Relaxed point defects in Bi2Sn5O13 (P-1)

Each is one defect in a periodic cell, named by the atoms that it adds and removes. Nearby atoms may have rearranged, and its site needn't be the most stable one. Unless it was free, the lattice is the bulk crystal's, which may come from another functional.

O in place of one Sn atom (Bi12O79Sn29, charge -1, atomic moments summing to 0.9 μB), loosely relaxed in r2SCAN+rVV10:
120
Lattice="5.7577 7.6705 0.0205 -8.8299 3.9618 0.0005 -2.0185 -0.4798 18.4029" pbc="T T T"
O -1.781 1.642 0.06
O -2.807 5.473 0.101
O -3.787 9.277 0.093
O 2.583 6.874 0.637
O -4.286 3.063 0.767
O -5.368 6.916 0.775
Sn 3.283 4.973 1.055
Sn 2.264 8.84 1.097
Sn -4.558 5.062 1.163
Sn -0.448 2.04 1.586
Sn -1.452 5.901 1.615
Sn -2.485 9.752 1.618
O -8.486 4.108 1.879
O -1.64 7.915 1.935
O -0.695 4.036 1.971
O -2.155 1.583 2.639
O -3.195 5.579 2.636
O 2.114 4.98 2.675
O -4.208 9.308 2.656
O 1.146 8.624 2.773
O -5.555 4.778 2.967
O 0.852 2.35 3.192
O -0.42 6.158 3.432
O -1.408 10.057 3.379
Sn -7.432 4.388 3.641
Sn 0.496 4.31 3.676
Sn -0.607 8.173 3.723
Bi -3.595 2.561 4.144
Bi 3.329 6.357 4.152
Bi -4.268 6.397 4.359
O -9.053 4.031 4.826
O -2.249 7.675 4.913
O -0.924 3.626 4.989
O 1.617 5.123 5.167
O 0.457 9.035 5.23
O -6.534 5.341 5.398
O -3.431 4.875 5.472
O -2.751 1.342 5.745
O -4.677 9.119 5.777
Bi -0.658 1.568 6.331
Bi -1.463 5.236 6.35
Bi -2.545 9.192 6.423
O -6.201 4.742 6.629
Sn 2.391 4.799 7.017
Sn 1.305 8.719 7.093
O -7.36 4.297 7.209
O 2.113 6.831 7.371
O -5.728 6.917 7.36
O -4.832 2.949 7.557
O 0.525 4.349 7.603
O -0.517 8.046 7.592
O -0.832 -0.16 7.897
O -1.952 3.735 7.854
O -3.006 7.661 7.881
O -3.209 1.313 8.772
O -5.367 9.076 8.807
Sn -4.663 7.14 9.026
Sn -3.64 3.382 9.071
Sn 3.219 7.111 9.114
Sn -0.449 3.949 9.298
Sn -1.501 7.83 9.32
Sn -8.26 4.04 9.357
O -3.879 5.333 9.419
O 0.481 2.097 9.54
O -1.616 9.912 9.568
O -0.769 5.956 9.7
O -2.019 3.378 10.467
O -3.152 7.652 10.546
O -4.105 11.285 10.561
O 2.203 6.788 10.814
O -5.586 6.914 10.836
O -4.503 2.936 10.866
O 0.667 4.259 11.005
O -7.066 4.367 11.001
O -0.343 8.159 11
Sn -6.365 2.477 11.41
Sn 0.378 6.275 11.429
Sn -7.416 6.373 11.435
Bi -3.619 5.93 11.828
Bi -2.565 1.946 11.993
Bi -4.553 9.649 12.044
O -0.331 2.086 12.618
O -1.361 6.042 12.638
O -2.376 9.884 12.639
O -5.596 2.099 13.243
O 1.232 5.855 13.219
O -6.6 5.973 13.236
O -4.023 7.461 13.444
O -2.908 3.449 13.487
O 3.896 7.183 13.557
Bi -0.658 4.785 14.237
Bi -8.406 4.827 14.261
Bi -1.641 8.654 14.291
Sn -4.483 2.951 14.717
Sn 2.281 6.719 14.735
Sn -5.506 6.827 14.721
O -3.746 1.052 15.078
O -4.768 4.938 15.098
O -5.879 8.786 15.186
O 0.468 6.32 15.622
O -6.251 2.471 15.684
O -7.253 6.276 15.688
O -0.902 1.8 15.77
O -1.958 5.703 15.786
O -2.962 9.623 15.799
O -3.402 3.225 16.485
O 3.335 7.007 16.538
O -4.396 7.109 16.486
Sn -2.634 1.35 16.797
Sn -3.667 5.224 16.832
Sn -4.673 9.112 16.825
Sn -0.594 6.121 17.327
Sn -8.399 6.182 17.346
Sn -7.369 2.331 17.366
O 0.201 4.227 17.678
O -7.655 4.304 17.789
O -0.878 8.109 17.752
O -1.319 1.814 18.327
O -2.312 5.641 18.357
O -3.356 9.549 18.364

O in place of one Sn atom (Bi12O79Sn29, charge -3, atomic moments summing to 0.8 μB), loosely relaxed in r2SCAN+rVV10:
120
Lattice="5.7577 7.6705 0.0205 -8.8299 3.9618 0.0005 -2.0185 -0.4798 18.4029" pbc="T T T"
O -1.676 1.541 0.038
O -2.799 5.4 0.078
O -3.819 9.406 0.07
O -4.751 3.742 0.666
O 2.532 6.801 0.708
O -5.317 6.894 0.789
Sn 3.283 4.894 1.057
Sn 2.384 8.751 1.089
O -3.677 3.204 1.247
Sn -0.343 1.97 1.595
Sn -1.612 5.782 1.625
Sn -2.48 9.748 1.626
O -0.599 3.973 1.889
O -8.336 4.092 1.933
O -1.801 7.847 1.962
O -2.085 1.479 2.63
O 1.07 8.836 2.618
O -4.223 9.383 2.618
O 2.214 4.832 2.768
O -2.826 5.198 3.118
O 0.86 2.303 3.235
O -0.225 6.198 3.213
O -5.374 4.274 3.286
O -1.534 9.95 3.468
Sn 0.47 4.299 3.65
Sn -0.595 8.133 3.653
Sn -7.351 4.334 3.786
Bi -4.521 6.155 3.837
Bi -3.584 2.693 3.95
Bi 3.31 6.321 4.141
O -1.038 3.72 4.93
O -9.039 3.91 4.893
O -2.064 7.56 5.003
O 0.514 9.025 5.119
O 1.502 5.189 5.183
O -6.567 5.448 5.325
O -3.824 5.17 5.728
O -2.699 1.358 5.792
O -4.738 9.04 5.759
Bi -0.581 1.485 6.34
Bi -1.633 5.29 6.263
Bi -2.535 9.141 6.331
Sn 1.344 8.72 6.938
Sn 2.341 4.811 6.973
Sn -5.511 4.935 6.958
O -4.754 3.044 7.365
O 2.031 6.821 7.396
O -5.795 6.92 7.469
O 0.508 4.331 7.592
O -0.5 8.231 7.591
O -7.273 4.326 7.657
O -0.992 -0.064 7.936
O -1.999 3.776 7.896
O -3.007 7.686 7.919
O -4.375 5.219 8.748
O -3.412 1.327 8.78
O -5.409 9.096 8.788
Sn -3.637 3.347 9.08
Sn 3.134 7.143 9.113
Sn -4.643 7.228 9.123
Sn -0.455 3.988 9.29
Sn -8.287 4.067 9.322
Sn -1.461 7.868 9.31
O 0.293 2.122 9.677
O -0.704 6.006 9.651
O -1.773 9.86 9.705
O -2.089 3.567 10.504
O -3.095 7.39 10.516
O -4.156 11.307 10.558
O -4.605 3.06 10.803
O -5.608 6.879 10.843
O 2.195 6.794 10.851
O 0.691 4.305 10.996
O -7.175 4.379 11.044
O -0.357 8.169 11.049
Sn -6.417 2.518 11.431
Sn 0.354 6.283 11.453
Sn -7.455 6.382 11.471
Bi -3.568 5.846 12.024
Bi -2.437 2.036 12.064
Bi -4.587 9.775 12.052
O -0.334 2.24 12.703
O -1.388 5.968 12.658
O -2.393 9.861 12.677
O -5.547 2.145 13.207
O -6.534 5.986 13.226
O 1.165 5.918 13.265
O -2.919 3.559 13.513
O -3.897 7.336 13.526
O 3.816 7.307 13.484
Bi -1.6 8.571 14.247
Bi -0.643 4.734 14.352
Bi -8.344 4.896 14.517
Sn -4.497 2.976 14.735
Sn 2.259 6.773 14.743
Sn -5.505 6.854 14.734
O -3.711 1.097 15.06
O -5.777 8.864 15.061
O -4.847 4.94 15.16
O -6.227 2.35 15.632
O -7.317 6.546 15.642
O -0.93 2.05 15.721
O 0.491 6.328 15.716
O -2.956 9.417 15.734
O -1.983 5.75 15.803
O 3.435 7.061 16.445
O -3.408 3.245 16.484
O -4.487 7.122 16.512
Sn -2.556 1.407 16.775
O -7.952 4.268 16.822
Sn -4.691 9.128 16.814
Sn -3.696 5.252 16.905
Sn -7.439 2.385 17.239
Sn -0.634 6.125 17.396
Sn -8.279 6.161 17.446
O 0.132 4.223 17.69
O -0.801 8.232 17.811
O -1.238 1.717 18.314
O -3.351 9.547 18.335
O -2.334 5.756 18.402

O in place of one Sn atom (Bi12O79Sn29, charge -5, atomic moments summing to 0.9 μB), loosely relaxed in r2SCAN+rVV10:
120
Lattice="5.7577 7.6705 0.0205 -8.8299 3.9618 0.0005 -2.0185 -0.4798 18.4029" pbc="T T T"
O -3.805 9.393 0.02
O -4.062 3.151 0.481
O 2.483 6.929 0.669
O -5.332 6.991 0.928
Sn 2.22 8.957 0.95
Sn 3.257 5.063 1.044
Sn -1.673 5.736 1.534
Sn -0.477 1.931 1.633
Sn -2.494 9.742 1.608
O -0.674 3.954 1.852
O -1.92 7.792 1.925
O -8.476 4.061 1.977
O 0.801 8.975 2.442
O -2.294 1.561 2.554
O -4.277 9.436 2.595
O 2.135 4.92 2.701
O -5.64 4.382 2.755
O -3.05 5.157 2.877
O 0.799 2.308 3.21
O -0.334 6.15 3.151
Bi -4.798 6.264 3.151
O -1.659 9.876 3.47
Sn 0.438 4.303 3.612
Sn -0.656 8.078 3.597
Sn -7.381 4.285 3.81
Bi -4.004 2.846 3.88
Bi 3.273 6.409 4.148
O -1.038 3.787 4.916
O -9.083 3.998 4.9
O -2.066 7.53 5.004
O 0.698 8.636 5.006
O 1.557 5.143 5.141
O -6.396 5.654 5.103
O -6.017 3.425 5.256
O -3.737 4.957 5.645
O -4.698 9.127 5.721
O -2.694 1.454 5.822
Bi -1.752 5.321 6.237
Bi -0.642 1.617 6.331
Bi -2.504 9.187 6.26
Sn -5.43 4.826 6.786
Sn 2.414 4.764 6.932
Sn 1.394 8.688 6.929
O -5.64 6.879 7.333
O 2.106 6.787 7.371
O -4.753 2.956 7.487
O -0.453 8.2 7.547
O 0.644 4.219 7.627
O -7.197 4.503 7.641
O -0.915 -0.047 7.913
O -1.909 3.677 7.902
O -2.959 7.734 7.889
O -4.229 5.196 8.653
O -3.351 1.268 8.825
O -5.354 9.046 8.764
Sn -4.592 7.16 9.049
Sn -3.569 3.311 9.083
Sn 3.223 7.101 9.083
Sn -0.398 3.984 9.277
Sn -8.201 4.088 9.274
Sn -1.413 7.873 9.261
O -0.635 6.009 9.62
O 0.268 2.099 9.743
O -1.686 9.877 9.666
O -2.036 3.606 10.525
O -3.046 7.374 10.473
O -4.066 11.254 10.527
O -4.546 3.081 10.818
O -5.566 6.809 10.783
O 2.275 6.752 10.827
O 0.741 4.299 11.005
O -7.118 4.371 11.043
O -0.299 8.17 11.001
Sn -6.36 2.507 11.419
Sn 0.418 6.293 11.418
Sn -7.415 6.369 11.472
Bi -2.357 2.018 12.035
Bi -3.504 5.859 11.993
Bi -4.521 9.777 12.055
O -1.324 5.973 12.627
O -0.285 2.21 12.722
O -2.322 9.865 12.686
O -5.477 2.109 13.192
O 1.228 5.951 13.237
O -6.536 6.059 13.258
O -2.847 3.506 13.507
O 3.853 7.332 13.469
O -3.874 7.368 13.464
Bi -0.564 4.728 14.298
Bi -1.533 8.665 14.343
Bi -8.261 4.914 14.612
Sn -4.438 2.978 14.715
Sn 2.313 6.782 14.738
Sn -5.439 6.894 14.723
O -5.693 8.893 15.05
O -3.709 1.089 15.103
O -4.755 4.974 15.079
O -6.22 2.513 15.592
O -1.926 5.68 15.746
O 0.571 6.232 15.691
O -7.212 6.546 15.733
O -0.873 2.082 15.779
O -2.883 9.59 15.765
O 3.501 7.087 16.431
O -4.314 7.187 16.426
O -3.381 3.253 16.477
Sn -2.527 1.42 16.814
Sn -4.587 9.175 16.812
O -7.929 4.319 16.921
Sn -3.661 5.266 16.851
Sn -0.628 6.128 17.343
Sn -7.299 2.474 17.367
Sn -8.274 6.184 17.533
O -0.891 8.118 17.55
O 0.184 4.233 17.706
O -3.7 1.013 18.402
O -1.239 1.737 18.383
O -4.902 5.111 18.362
O -2.31 5.644 18.363
O -3.312 9.592 18.369

Bi in place of one O atom (Bi13O77Sn30, charge +1), loosely relaxed in r2SCAN+rVV10:
120
Lattice="5.7577 7.6705 0.0205 -8.8299 3.9618 0.0005 -2.0185 -0.4798 18.4029" pbc="T T T"
O -3.83 9.378 0.034
O -1.755 1.565 0.108
O -2.77 5.406 0.07
O -5.227 6.899 0.63
O -4.292 3.004 0.754
O 2.49 6.79 0.805
Sn 3.306 4.898 1.032
Sn -4.509 5.013 1.03
Sn 2.277 8.803 1.12
Sn -2.481 9.744 1.547
Sn -0.398 1.993 1.624
Sn -1.449 5.858 1.581
O -0.627 4 1.934
O -1.708 7.857 1.88
O -8.548 4.069 1.975
O -3.147 5.371 2.648
O -4.151 9.165 2.604
O -2.131 1.631 2.665
O -5.644 4.985 2.684
O 2.242 4.642 2.773
O 1.255 8.644 2.895
O -1.153 10.066 3.061
O -0.249 6.202 3.234
O 0.656 2.256 3.437
Sn -7.299 4.306 3.641
Sn -0.592 8.176 3.608
Sn 0.435 4.327 3.676
Bi -3.445 2.662 4.019
Bi 3.301 6.201 4.02
Bi -4.425 6.47 4.081
O -2.203 7.536 4.832
O -1.118 3.854 4.975
O -2.822 11.117 4.989
O -6.177 5.164 5.155
O 1.461 5.287 5.2
O -0.037 9.103 5.337
O -3.083 1.314 5.6
O -4.749 8.925 5.635
O -3.666 5.168 5.747
Bi 0.649 2.407 6.272
Bi -2.294 9.081 6.327
Bi -1.61 5.418 6.422
Bi -1.212 0.223 6.525
Sn 2.469 4.883 6.944
Sn -5.336 4.86 6.987
Sn 1.189 8.687 6.961
O -5.73 6.904 7.363
O -4.799 2.972 7.463
O 1.982 6.805 7.48
O -7.249 4.627 7.585
O 0.637 4.21 7.681
O -0.544 8.069 7.671
O -1.975 3.861 7.938
O -2.989 7.486 7.924
O -3.226 1.301 8.633
O -5.335 9.104 8.742
O -4.388 5.154 8.802
Sn -3.597 3.29 9.123
Sn -4.645 7.179 9.12
Sn -8.378 4.049 9.236
Sn 3.032 7.085 9.274
Sn -0.489 3.982 9.39
Sn -1.555 7.826 9.389
O -1.734 9.859 9.609
O 0.261 2.127 9.671
O -0.715 5.984 9.682
O -2.117 3.51 10.56
O -3.167 7.397 10.578
O -4.214 11.24 10.565
O -4.587 2.869 10.794
O -5.651 6.885 10.809
O -7.201 4.356 10.937
O 2.083 6.832 10.947
O 0.642 4.284 11.089
O -0.477 8.148 11.122
Sn -6.459 2.518 11.392
Sn -7.468 6.345 11.432
Sn 0.264 6.276 11.515
Bi -2.547 1.956 12.077
Bi -3.619 5.826 12.068
Bi -4.584 9.685 12.139
O -0.368 2.108 12.685
O -1.456 5.943 12.697
O -2.445 9.895 12.678
O -5.656 2.212 13.228
O -6.598 5.922 13.209
O 1.095 5.938 13.311
O -2.949 3.48 13.515
O -3.985 7.345 13.51
O 3.836 7.271 13.55
Bi -0.63 4.74 14.34
Bi -8.434 4.815 14.282
Bi -1.597 8.647 14.275
Sn -4.517 2.948 14.74
Sn -5.563 6.81 14.727
Sn 2.245 6.744 14.766
O -3.787 1.058 15.098
O -4.818 4.925 15.115
O -5.805 8.816 15.054
O -7.339 6.361 15.631
O -6.238 2.387 15.7
O -0.939 1.804 15.779
O -1.949 5.74 15.787
O 0.533 6.205 15.755
O -2.944 9.554 15.763
O -3.403 3.225 16.493
O 3.364 7.017 16.5
O -4.487 7.092 16.501
Sn -2.65 1.347 16.823
Sn -3.665 5.237 16.799
Sn -4.681 9.109 16.77
Sn -8.409 6.148 17.328
Sn -7.372 2.263 17.351
Sn -0.601 6.077 17.396
O 0.126 4.174 17.74
O -7.611 4.263 17.673
O -0.857 8.057 17.792
O -2.338 5.634 18.334
O -3.366 9.53 18.304
O -1.287 1.726 18.354

Bi in place of one O atom (Bi13O77Sn30, charge +3), loosely relaxed in r2SCAN+rVV10:
120
Lattice="5.7577 7.6705 0.0205 -8.8299 3.9618 0.0005 -2.0185 -0.4798 18.4029" pbc="T T T"
O -1.765 1.607 0.08
O -2.802 5.463 0.067
O -3.81 9.378 0.051
O -5.283 6.915 0.706
O -4.278 3.042 0.754
O 2.504 6.83 0.764
Sn 3.31 4.94 1.013
Sn -4.536 5.035 1.056
Sn 2.27 8.83 1.07
Sn -0.456 2.045 1.613
Sn -1.492 5.919 1.569
Sn -2.491 9.786 1.567
O -0.697 4.046 1.943
O -1.724 7.914 1.909
O -8.553 4.124 1.954
O -4.163 9.218 2.618
O -2.174 1.582 2.651
O 2.235 4.733 2.722
O -3.192 5.435 2.657
O -5.664 4.907 2.76
O 1.153 8.687 2.79
O -0.304 6.253 3.242
O -1.359 10.075 3.275
O 0.632 2.334 3.44
Sn 0.459 4.436 3.592
Sn -0.642 8.2 3.649
Sn -7.435 4.356 3.664
Bi 3.349 6.293 4.002
Bi -3.583 2.477 4.065
Bi -4.541 6.384 4.077
O -9.013 3.691 4.89
O -2.191 7.564 4.912
O -1.02 3.94 5.014
O -6.347 5.084 5.223
O 1.534 5.273 5.171
O 0.276 9.103 5.23
O -2.918 1.063 5.617
O -4.703 9.081 5.736
O -3.776 5.152 5.764
Bi 0.571 2.675 6.066
Bi -1.721 5.481 6.437
Bi -2.477 9.066 6.383
Bi -1.094 0.469 6.693
Sn 2.474 4.872 6.945
Sn -5.482 4.788 7.014
Sn 1.216 8.63 6.967
O -4.751 2.939 7.425
O -5.819 6.842 7.386
O 1.981 6.776 7.489
O -7.423 4.282 7.591
O -0.575 8.085 7.62
O 0.612 4.278 7.658
O -1.976 3.856 7.935
O -3.024 7.522 7.906
O -3.183 1.27 8.601
O -5.321 9.077 8.725
O -4.491 5.102 8.806
Sn -3.576 3.267 9.111
Sn -4.675 7.14 9.128
Sn 2.958 7.03 9.281
Sn -0.458 3.954 9.373
Sn -8.097 4.061 9.446
Sn -1.51 7.793 9.38
O 0.421 2.109 9.646
O -0.66 5.965 9.668
O -1.674 9.83 9.693
O -4.126 11.276 10.216
O -2.067 3.443 10.529
O -3.131 7.319 10.526
O -4.533 2.831 10.795
O -5.621 6.915 10.855
O 2.155 6.817 11.009
O -7.057 4.345 11.129
O 0.651 4.271 11.072
O -0.402 8.1 11.088
Sn -6.36 2.426 11.479
Sn 0.31 6.247 11.535
Sn -7.428 6.391 11.512
Bi -2.512 1.946 12.098
Bi -3.576 5.842 12.139
Bi -4.446 9.545 12.17
O -0.331 2.066 12.677
O -1.422 5.972 12.731
O -2.341 9.818 12.708
O -5.536 2.092 13.266
O 1.162 5.861 13.307
O -6.581 5.986 13.274
O -2.918 3.506 13.482
O -4.033 7.491 13.465
O 3.922 7.128 13.552
Bi -8.384 4.813 14.335
Bi -0.59 4.754 14.378
Bi -1.508 8.625 14.39
Sn -4.461 2.968 14.747
Sn 2.285 6.742 14.759
Sn -5.551 6.842 14.785
O -3.697 1.077 15.055
O -4.714 4.976 15.052
O -5.849 8.81 15.152
O -6.214 2.466 15.703
O -7.278 6.292 15.708
O 0.511 6.31 15.708
O -0.908 1.823 15.784
O -1.936 5.756 15.79
O -2.92 9.587 15.789
O -3.385 3.242 16.496
O 3.385 7.032 16.509
O -4.419 7.119 16.504
Sn -2.625 1.358 16.818
Sn -3.643 5.25 16.813
Sn -4.655 9.133 16.805
Sn -7.365 2.315 17.367
Sn -0.596 6.112 17.381
Sn -8.416 6.175 17.365
O 0.172 4.218 17.693
O -7.651 4.289 17.725
O -0.86 8.098 17.749
O -3.349 9.561 18.349
O -1.31 1.795 18.369
O -2.328 5.656 18.351

Bi in place of one O atom (Bi13O77Sn30, charge +5), loosely relaxed in r2SCAN+rVV10:
120
Lattice="5.7577 7.6705 0.0205 -8.8299 3.9618 0.0005 -2.0185 -0.4798 18.4029" pbc="T T T"
O -3.816 9.383 0.045
O -1.758 1.505 0.063
O -2.698 5.493 0.081
O -4.227 3.047 0.749
O -5.251 6.878 0.654
Sn 3.302 4.872 0.939
Sn -4.414 5.051 0.996
O 2.432 6.782 0.956
Sn 2.263 8.838 1.091
Sn -0.428 1.974 1.527
Sn -1.339 5.915 1.56
Sn -2.565 9.764 1.6
O -8.37 4.114 1.851
O -0.848 3.945 1.995
O -1.737 7.911 1.988
O 2.003 4.511 2.545
O -4.358 9.316 2.612
O -2.097 1.486 2.67
O -3.012 5.521 2.673
O -5.359 4.942 2.787
O 1.191 8.766 2.857
O -0.07 6.221 3.245
O 0.568 2.164 3.383
Sn -7.117 4.441 3.444
Bi 2.576 6.287 3.546
O -1.565 10.087 3.475
Sn -0.584 8.227 3.634
Sn 0.28 4.145 3.674
Bi -3.213 2.707 4.043
Bi -4.155 6.701 4.008
O -1.278 3.759 4.948
O -2.173 7.529 4.882
O 1.475 4.924 5.105
O -6.634 4.988 5.291
O 0.073 8.956 5.394
O -2.875 1.133 5.578
O -3.74 5.243 5.633
O -4.86 9.593 5.625
Bi 4.67 7.62 5.777
Bi -1.643 5.331 6.428
Bi -2.019 9.004 6.475
Sn -5.344 4.787 6.832
Sn 2.448 4.962 6.877
Bi 0.682 2.274 7
Sn 1.314 8.681 6.99
O -5.987 6.86 7.189
O -4.612 2.989 7.281
O 2.058 6.855 7.378
O -7.155 4.357 7.714
O 0.619 4.395 7.677
O -0.493 8.127 7.733
O -1 -0.065 7.852
O -1.961 3.814 7.934
O -2.944 7.521 7.861
O -4.38 5.206 8.598
O -5.304 9.056 8.616
O -3.416 1.297 8.76
Sn -3.625 3.314 9.125
Sn -4.632 7.179 9.077
O 0.351 2.155 9.217
Sn 3.12 7.115 9.168
Sn -8.301 4.002 9.345
Sn -0.515 4.033 9.421
Sn -1.52 7.822 9.466
O -0.684 6.004 9.714
O -1.732 9.847 9.651
O -2.099 3.428 10.522
O -3.165 7.362 10.525
O -4.168 11.289 10.491
O -5.651 6.857 10.727
O -4.642 3.111 10.802
O 2.19 6.672 10.833
O -7.23 4.417 10.999
O 0.632 4.222 11.064
O -0.35 8.181 11.101
Sn -6.424 2.536 11.456
Sn 0.37 6.294 11.518
Sn -7.4 6.382 11.5
Bi -2.516 1.946 12.143
Bi -3.54 5.818 12.143
Bi -4.529 9.669 12.114
O -0.339 2.072 12.627
O -1.368 5.977 12.69
O -2.384 9.892 12.672
O -5.587 2.18 13.243
O -6.548 5.95 13.234
O 1.227 5.866 13.266
O -2.897 3.521 13.516
O 3.893 7.254 13.514
O -3.975 7.409 13.49
Bi -0.573 4.748 14.328
Bi -8.392 4.787 14.281
Bi -1.557 8.651 14.322
Sn -4.49 2.968 14.746
Sn 2.309 6.743 14.751
Sn -5.522 6.836 14.754
O -3.701 1.081 15.02
O -4.739 4.958 15.071
O -5.801 8.817 15.12
O -7.274 6.295 15.649
O -0.901 1.8 15.745
O -6.209 2.401 15.718
O 0.536 6.312 15.682
O -1.906 5.74 15.773
O -2.921 9.596 15.795
O -3.408 3.228 16.508
O 3.396 7.029 16.507
O -4.421 7.106 16.51
Sn -2.628 1.36 16.767
Sn -3.614 5.248 16.774
Sn -4.639 9.119 16.801
Sn -8.396 6.141 17.299
Sn -0.561 6.11 17.342
Sn -7.372 2.286 17.366
O 0.212 4.22 17.631
O -7.619 4.268 17.726
O -0.845 8.064 17.794
O -1.31 1.846 18.317
O -2.256 5.617 18.328
O -3.338 9.482 18.392

Bi in place of one O atom (Bi13O77Sn30, charge -1), loosely relaxed in r2SCAN+rVV10:
120
Lattice="5.7577 7.6705 0.0205 -8.8299 3.9618 0.0005 -2.0185 -0.4798 18.4029" pbc="T T T"
O -1.76 1.58 0.028
O -2.733 5.48 0.017
O -3.81 9.37 0.02
O -5.214 6.941 0.59
O -4.246 3.057 0.68
O 2.515 6.833 0.705
Sn 3.286 4.935 1.007
Sn -4.435 5.068 0.994
Sn 2.27 8.84 1.065
Sn -0.426 2.013 1.544
Sn -1.431 5.923 1.583
Sn -2.509 9.806 1.569
O -8.34 4.163 1.692
O -0.783 4.014 1.911
O -1.811 7.891 1.958
O -2.14 1.561 2.615
O 2.056 4.643 2.621
O -5.523 5.047 2.636
O -3.115 5.427 2.613
O -4.306 9.408 2.573
O 1.193 8.586 2.741
O -1.138 10.102 3.065
O 0.724 2.349 3.191
O -0.299 6.21 3.309
Sn -7.157 4.482 3.511
Sn 0.261 4.234 3.692
Sn -0.628 8.226 3.669
Bi 2.813 6.253 3.936
Bi -3.476 2.54 4.128
Bi -4.39 6.525 4.134
Bi -3.519 11.449 4.926
O -1.23 3.75 5.019
O -2.175 7.731 4.963
O -6.12 5.39 5.104
O 1.35 5.033 5.197
O 0.523 8.973 5.16
O -4.922 8.849 5.629
O -3.678 5.268 5.803
O -2.779 1.517 5.891
Bi -1.618 5.542 6.465
Bi -2.827 9.131 6.522
Bi -0.701 1.936 6.718
Sn 2.339 4.77 6.978
Sn -5.496 4.906 6.969
Sn 1.276 8.687 7.02
O -4.771 3.027 7.383
O 2.075 6.795 7.371
O -5.796 6.875 7.471
O -7.325 4.432 7.571
O -0.519 8.11 7.628
O 0.526 4.339 7.693
O -0.978 -0.039 7.957
O -2.067 4.011 8.01
O -2.891 7.049 8.044
O -5.224 9.063 8.684
O -3.379 1.319 8.778
O -4.645 5.092 8.91
Sn -3.67 3.337 9.123
Sn -4.627 7.132 9.147
Sn 3.193 7.107 9.099
Sn -8.245 4.056 9.293
Sn -0.472 3.996 9.385
Sn -1.487 7.812 9.351
O 0.307 2.119 9.688
O -1.718 9.845 9.652
O -0.689 5.985 9.751
O -2.1 3.498 10.538
O -3.122 7.497 10.612
O -4.104 11.262 10.557
O 2.237 6.724 10.807
O -4.554 2.95 10.876
O -5.602 6.949 10.884
O -7.122 4.363 11.012
O 0.643 4.275 11.112
O -0.337 8.165 11.055
Sn -6.414 2.493 11.424
Sn -7.43 6.365 11.445
Sn 0.401 6.303 11.466
Bi -2.531 1.976 12.037
Bi -4.55 9.72 12.028
Bi -3.527 5.893 12.064
O -0.341 2.104 12.669
O -1.352 6.027 12.702
O -2.379 9.88 12.679
O -5.582 2.12 13.234
O 1.236 5.924 13.245
O -6.579 5.951 13.225
O -2.91 3.489 13.495
O 3.895 7.269 13.513
O -3.932 7.364 13.533
Bi -8.412 4.804 14.258
Bi -0.555 4.77 14.284
Bi -1.59 8.647 14.295
Sn -4.489 2.962 14.716
Sn -5.526 6.822 14.725
Sn 2.321 6.754 14.735
O -3.746 1.069 15.066
O -4.764 4.944 15.078
O -5.811 8.811 15.095
O -7.286 6.332 15.636
O -0.906 1.811 15.727
O -6.242 2.469 15.665
O 0.543 6.285 15.656
O -2.947 9.611 15.745
O -1.903 5.721 15.751
O -3.387 3.241 16.462
O 3.409 7.034 16.484
O -4.412 7.106 16.466
Sn -2.62 1.37 16.776
Sn -3.61 5.25 16.774
Sn -4.654 9.109 16.786
Sn -7.373 2.308 17.331
Sn -0.567 6.119 17.333
Sn -8.396 6.182 17.304
O 0.189 4.227 17.639
O -7.638 4.293 17.684
O -0.821 8.103 17.69
O -1.319 1.891 18.281
O -2.299 5.685 18.323
O -3.322 9.444 18.31
